Relaxed surfaces of CZr2InBi (R3m)

Miller indices refer to the conventional cell with roughly a = 3.4 Å, c = 30.7 Å. A slab's termination, or an adsorbate's site, needn't be the most stable one. Unless it was free, the lattice is the bulk crystal's, which may come from another functional.

A (0001) slab (2 Bi, 2 C, 2 In and 4 Zr atoms), relaxed in r2SCAN with the first 4 atoms held:
10
Lattice="3.3987 0 0 -1.6994 2.9434 0 0 0 32.7423" pbc="T T F"
Zr 0 0 12.468
In 0 1.962 14.844
Bi 0 1.962 17.898
Zr 1.699 0.981 20.366
Bi 0 0 7.438
Zr 0 1.962 9.98
C 1.699 0.981 11.209
C 0 0 21.597
Zr 0 1.962 22.849
In 1.699 0.981 25.31

A (10-14) slab (6 Bi, 6 C, 6 In and 12 Zr atoms), relaxed in r2SCAN with the first 10 atoms held:
30
Lattice="3.3987 0 0 0 11.1141 0 0 0 29.8472" pbc="T T F"
Bi 0 6.953 13.008
Zr 1.699 9.609 13.054
C 0 0.006 13.532
Zr 1.699 1.526 14.007
In 0 4.096 14.086
Bi 1.699 7.992 15.761
Zr 0 10.648 15.808
C 1.699 1.045 16.286
Zr 0 2.566 16.761
In 1.699 5.135 16.84
Bi 0 4.975 7.078
Zr 1.699 7.598 7.715
C 0 9.059 8.059
In 0 2.139 8.492
Zr 1.699 10.553 8.579
Bi 1.699 5.851 10.123
Zr 0 8.565 10.38
C 1.699 10.096 10.809
In 1.699 3.019 11.227
Zr 0 0.479 11.278
Zr 1.699 0.567 18.584
Bi 0 9.106 18.605
C 0 2.07 19.034
Zr 1.699 3.634 19.439
In 0 6.215 19.456
Zr 0 1.695 21.292
C 1.699 3.209 21.738
Bi 1.699 10.268 21.703
Zr 0 4.662 22.022
In 1.699 7.214 22.132

A (10-17) slab (6 Bi, 6 C, 6 In and 12 Zr atoms), relaxed in r2SCAN with the first 10 atoms held:
30
Lattice="3.3987 0 0 -1.6994 12.4615 0 0 0 28.053" pbc="T T F"
In 1.699 2.494 12.412
Zr 1.699 9.265 12.643
C 0 10.845 12.776
Zr 1.699 12.432 12.903
Bi 0 6.665 13.185
In 0 4.117 14.868
Zr 0 10.887 15.099
C 0 0.005 15.232
Zr 1.699 1.593 15.359
Bi 1.699 8.287 15.641
In 0 11.71 7.516
Bi -0.001 3.386 7.843
Zr 1.699 6.07 7.883
C 0 7.564 7.926
Zr 1.699 9.147 8.078
In 0 0.892 9.73
Zr 0.001 7.638 10.285
C 1.699 9.222 10.353
Zr 0 10.817 10.469
Bi 1.7 4.93 10.622
In 1.7 5.713 17.223
Zr 0 0.043 17.57
C 1.699 1.597 17.666
Zr 0 3.208 17.746
Bi 0 9.996 18.316
In 0.001 7.219 19.634
Zr 1.7 1.698 19.938
C 0 3.279 20.091
Zr 1.7 4.743 20.07
Bi 1.7 11.7 20.85

A (20-25) slab (8 Bi, 8 C, 8 In and 16 Zr atoms), relaxed in r2SCAN with the first 15 atoms held:
40
Lattice="3.3987 0 0 -1.6994 21.367 0 0 0 26.7719" pbc="T T F"
Bi 0 17.984 11.409
Zr 1.699 12.474 11.701
Zr 1.699 20.612 11.797
In 0 15.012 12.11
C 1.699 0.682 12.466
Bi 1.699 7.639 12.841
Zr 0 2.128 13.133
Zr 0 10.266 13.229
In 1.699 4.667 13.542
C 1.699 11.703 13.899
Bi 1.699 18.66 14.274
Zr 0 13.15 14.565
Zr 0 21.288 14.662
In 1.699 15.688 14.975
C 0 1.358 15.331
Zr 0 9.176 7.635
C 1.699 10.482 8.184
Bi 1.699 17.42 8.178
Zr 0 11.87 8.957
Zr 0 19.925 9.108
In 1.699 14.531 9.258
Bi 0 6.902 9.439
C 1.699 21.361 9.587
Zr 1.699 1.399 10.279
Zr 1.699 9.568 10.418
In 0 4.043 10.669
C 0 11.029 11.077
Zr 1.699 2.827 15.927
Bi 0 8.345 15.851
Zr 1.699 11.009 16.137
In 0 5.352 16.317
C 0 12.428 16.781
Zr 1.699 13.822 17.293
Zr 0 0.635 17.488
Bi 0 19.435 17.507
In 0 16.351 17.678
C 1.699 2.084 18.142
Zr 0 3.465 18.652
Bi 1.699 8.98 18.715
In 1.699 6.003 19.019

A (10-11) slab (5 Bi, 5 C, 5 In and 10 Zr atoms), relaxed in r2SCAN with the first 10 atoms held:
25
Lattice="3.3987 0 0 -1.6994 10.4443 0 0 0 29.1937" pbc="T T F"
Zr 0 1.624 12.149
Bi 1.699 7.123 12.616
In 1.699 4.082 12.903
Zr 0 9.672 13.361
C 0 0.559 14.221
Zr 1.699 1.901 15.079
Bi 0 7.399 15.546
In 0 4.359 15.833
Zr 1.699 9.949 16.291
C 1.699 0.836 17.151
Zr 0 9.344 7.661
C 0 0.114 8.394
Bi 0 6.869 9.155
Zr 1.699 1.379 9.342
In 0 3.923 10.023
Zr 1.699 9.353 10.48
C 1.699 0.271 11.328
Zr 0 2.219 17.949
In 1.699 4.685 18.641
Bi 1.699 7.707 18.668
Zr 0 10.293 19.246
C 0 1.199 20.043
Zr 1.699 2.512 20.725
In 0 4.977 21.439
Bi 0 7.959 21.603

A (1 0 -1 10) slab (6 Bi, 6 C, 6 In and 12 Zr atoms), relaxed in r2SCAN with the first 12 atoms held:
30
Lattice="3.3987 0 0 0 14.2962 0 0 0 27.8899" pbc="T T F"
Bi 1.699 4.193 11.827
In 0 14.248 11.782
Zr 1.699 11.847 12.699
C 0 10.261 12.846
Zr 1.699 8.682 12.987
In 1.699 1.972 13.922
Bi 0 6.213 13.967
Zr 0 13.867 14.84
C 1.699 12.281 14.987
Zr 0 10.702 15.128
In 0 3.992 16.063
Bi 1.699 8.233 16.108
In 0 10.332 7.553
Zr 1.699 7.829 8.5
C 0 6.238 8.612
Zr 1.699 4.755 8.873
Bi 0 2.114 9.395
In 1.699 12.185 9.571
Zr 0 9.811 10.621
C 1.699 8.249 10.736
Zr 0 6.7 10.918
Zr 1.699 1.576 16.93
C 0 14.277 17.112
Zr 1.699 12.721 17.259
In 1.699 5.846 18.134
Bi 0 10.293 18.413
Zr 0 3.466 18.997
C 1.699 2.012 19.244
Zr 0 0.431 19.332
Bi 1.699 12.392 20.562
